Relaxed surfaces of YOF (R-3m)

Miller indices refer to the conventional cell with roughly a = 3.8 Å, c = 18.9 Å. A slab's termination, or an adsorbate's site, needn't be the most stable one. Unless it was free, the lattice is the bulk crystal's, which may come from another functional.

A (0001) slab with H2O added as an adsorbate (F12H2O13Y12), relaxed in r2SCAN with the first 24 atoms held:
39
Lattice="0 6.576 0 -5.695 3.288 0 0 0 26.5338" pbc="T T F"
F 0 0 6.403
F -1.898 3.288 6.403
F -3.797 6.576 6.403
Y -1.898 1.096 7.465
Y -3.797 4.384 7.465
Y 0 4.384 7.465
O -3.797 2.192 8.029
O 0 2.192 8.029
O -1.898 5.48 8.029
O -1.898 1.096 9.714
O -3.797 4.384 9.714
O 0 4.384 9.714
Y -3.797 2.192 10.278
Y 0 2.192 10.278
Y -1.898 5.48 10.278
F 0 0 11.326
F -1.898 3.288 11.326
F -3.797 6.576 11.326
F -3.797 2.192 12.708
F 0 2.192 12.708
F -1.898 5.48 12.708
Y 0 0 13.756
Y -1.898 3.288 13.756
Y -3.797 6.576 13.756
O -1.891 1.102 14.33
O -3.803 4.387 14.287
O -0.001 4.374 14.33
O -5.663 3.286 16.007
O -1.943 3.315 16.031
O -3.778 6.548 16.009
Y -1.887 1.099 16.566
Y -3.83 4.402 16.6
Y -5.691 7.662 16.566
F -0.08 2.237 17.598
F -1.74 5.567 17.71
F -3.794 8.594 17.706
H -3.457 3.296 19.133
O -3.564 4.256 19.076
H -2.681 4.651 19.123

A (0001) slab with NH3 added as an adsorbate (F12H3NO12Y12), relaxed in r2SCAN with the first 24 atoms held:
40
Lattice="0 6.576 0 -5.695 3.288 0 0 0 26.5338" pbc="T T F"
F 0 0 6.403
F -1.898 3.288 6.403
F -3.797 6.576 6.403
Y -1.898 1.096 7.465
Y -3.797 4.384 7.465
Y 0 4.384 7.465
O -3.797 2.192 8.029
O 0 2.192 8.029
O -1.898 5.48 8.029
O -1.898 1.096 9.714
O -3.797 4.384 9.714
O 0 4.384 9.714
Y -3.797 2.192 10.278
Y 0 2.192 10.278
Y -1.898 5.48 10.278
F 0 0 11.326
F -1.898 3.288 11.326
F -3.797 6.576 11.326
F -3.797 2.192 12.708
F 0 2.192 12.708
F -1.898 5.48 12.708
Y 0 0 13.756
Y -1.898 3.288 13.756
Y -3.797 6.576 13.756
O -1.899 1.096 14.33
O -3.796 4.384 14.283
O 0 4.385 14.33
O -5.661 3.308 16.016
O -1.933 3.306 16.017
O -3.799 6.537 16.019
Y -1.899 1.096 16.561
Y -3.797 4.383 16.616
Y 0 4.384 16.561
F -0.143 2.272 17.685
F -1.762 5.558 17.678
F -3.799 8.608 17.682
N -3.809 4.378 19.19
H -3.819 3.42 19.512
H -4.644 4.849 19.512
H -2.989 4.85 19.548

A (0001) slab with NH3 added as an adsorbate (F12H3NO12Y12), relaxed in r2SCAN with the first 24 atoms held:
40
Lattice="0 6.576 0 -5.695 3.288 0 0 0 26.5338" pbc="T T F"
F 0 0 6.403
F -1.898 3.288 6.403
F -3.797 6.576 6.403
Y -1.898 1.096 7.465
Y -3.797 4.384 7.465
Y 0 4.384 7.465
O -3.797 2.192 8.029
O 0 2.192 8.029
O -1.898 5.48 8.029
O -1.898 1.096 9.714
O -3.797 4.384 9.714
O 0 4.384 9.714
Y -3.797 2.192 10.278
Y 0 2.192 10.278
Y -1.898 5.48 10.278
F 0 0 11.326
F -1.898 3.288 11.326
F -3.797 6.576 11.326
F -3.797 2.192 12.708
F 0 2.192 12.708
F -1.898 5.48 12.708
Y 0 0 13.756
Y -1.898 3.288 13.756
Y -3.797 6.576 13.756
O -1.901 1.098 14.317
O -3.799 4.377 14.32
O -5.69 7.677 14.32
O -0.007 0.004 16.014
O -1.888 3.299 16
O -3.8 6.561 16
Y -1.908 1.102 16.556
Y -3.797 4.372 16.575
Y -5.685 7.678 16.574
F -3.757 2.169 17.578
F -0.012 2.216 17.651
F -1.923 5.479 17.653
H -0.209 1.077 19.538
H -1.017 6.235 19.523
N -0.171 0.113 19.851
H -0.215 0.127 20.862
